Relaxed structures: P-6m2 WC(11-20) on P42/mnm TaO2(101)

2 cells of WC(11-20) on 1 of TaO2(101), with [1-100] along [010]; the film is strained by +0.8% and −1.7% in the plane and +0.3% along its normal. The learned potential PET-MAD placed the film on the substrate, for up to three pairs of terminations. DFT then relaxed up to 6 Å on each side of the interface, with the rest of the substrate held and the rest of the film rigid, and the same atoms of each slab alone.

The interface (16 C, 20 O, 10 Ta and 16 W atoms), relaxed in r2SCAN+rVV10:
62
Lattice="4.948 0 0 0 5.7118 0 0 0 36" pbc="T T F"
O 1.124 1.908 6.565
O 1.358 4.767 6.559
Ta 0.173 0.265 7.329
Ta 2.302 3.123 7.335
O 3.563 1.541 7.763
O 3.863 4.396 7.752
O 1.098 0.512 9.091
O 1.374 3.368 9.097
Ta 2.567 1.776 9.592
Ta 4.853 4.629 9.588
O 3.448 0.023 10.429
O 3.973 2.878 10.431
O 1.528 1.676 11.454
O 0.947 4.53 11.452
Ta 0 2.851 12.207
Ta 2.474 5.707 12.207
O 3.491 4.031 12.749
O 4.004 1.266 12.88
O 1.356 0.26 13.899
O 0.89 2.959 13.945
Ta 2.436 4.266 14.545
Ta 4.891 1.264 14.902
O 3.889 5.409 15.147
O 3.434 2.565 15.19
O 1.116 1.274 16.444
O 1.55 4.226 16.444
Ta 2.558 2.555 17.229
O 3.828 1.009 17.474
O 4.042 3.852 17.531
Ta 0.362 5.338 17.768
C 1.739 2.563 19.228
W 3.306 1.085 19.438
W 3.336 4.009 19.44
C 1.726 5.396 19.378
W 0.861 1.128 20.769
C 4.124 2.547 20.804
W 0.863 3.965 20.769
C 4.16 5.403 20.884
C 1.664 2.547 22.246
W 3.321 1.118 22.295
W 3.324 3.977 22.295
C 1.666 5.403 22.255
W 0.852 1.119 23.715
C 4.149 2.547 23.732
W 0.853 3.974 23.716
C 4.15 5.402 23.74
W 3.326 1.119 25.186
C 1.669 2.546 25.182
W 3.326 3.975 25.186
C 1.669 5.402 25.182
W 0.859 1.118 26.632
C 4.145 2.544 26.634
W 0.859 3.974 26.632
C 4.145 5.4 26.634
W 3.333 1.119 28.136
C 1.683 2.544 28.106
W 3.333 3.975 28.136
C 1.683 5.4 28.106
W 0.766 1.117 29.447
C 4.264 2.543 29.411
W 0.766 3.973 29.447
C 4.264 5.399 29.411

The slab of P42/mnm TaO2(101) alone (20 O and 10 Ta atoms), relaxed in r2SCAN+rVV10:
30
Lattice="4.948 0 0 0 5.7118 0 0 0 25.6" pbc="T T F"
O 1.124 1.908 7.223
O 1.358 4.767 7.218
Ta 0.173 0.265 7.988
Ta 2.302 3.123 7.993
O 3.563 1.541 8.422
O 3.863 4.396 8.41
O 1.098 0.512 9.75
O 1.374 3.368 9.755
Ta 2.567 1.776 10.25
Ta 4.853 4.629 10.246
O 3.448 0.023 11.088
O 3.973 2.878 11.089
O 1.528 1.676 12.112
O 0.947 4.53 12.111
Ta 0 2.851 12.866
Ta 2.474 5.707 12.866
O 3.944 1.248 13.513
O 3.477 4.104 13.513
O 1.446 0.299 14.538
O 1.029 3.156 14.538
Ta 0.084 1.439 15.366
Ta 2.39 4.294 15.368
O 3.556 2.698 15.904
O 3.866 5.555 15.903
O 1.098 1.609 17.252
O 1.377 4.465 17.254
Ta 4.76 0.028 17.634
Ta 2.661 2.885 17.635
O 3.588 1.274 18.445
O 3.836 4.13 18.446

The strained slab of P-6m2 WC(11-20) alone (16 C and 16 W atoms), relaxed in r2SCAN+rVV10:
32
Lattice="4.948 0 0 0 5.7118 0 0 0 23.04" pbc="T T F"
W 3.248 1.093 6.524
W 3.248 3.948 6.524
C 1.801 2.52 6.572
C 1.801 5.376 6.572
W 0.856 1.093 7.877
C 4.165 2.52 7.884
W 0.856 3.949 7.877
C 4.165 5.376 7.884
W 3.332 1.093 9.35
C 1.676 2.52 9.347
W 3.332 3.948 9.35
C 1.676 5.376 9.347
W 0.851 1.093 10.794
C 4.149 2.521 10.803
W 0.851 3.948 10.794
C 4.149 5.377 10.803
W 3.327 1.093 12.256
C 1.67 2.52 12.251
W 3.327 3.949 12.256
C 1.67 5.376 12.251
W 0.86 1.092 13.702
C 4.146 2.519 13.703
W 0.86 3.948 13.702
C 4.146 5.375 13.703
W 3.334 1.093 15.206
C 1.684 2.518 15.176
W 3.334 3.949 15.206
C 1.684 5.374 15.176
W 0.767 1.091 16.517
C 4.265 2.517 16.481
W 0.767 3.947 16.517
C 4.265 5.373 16.481
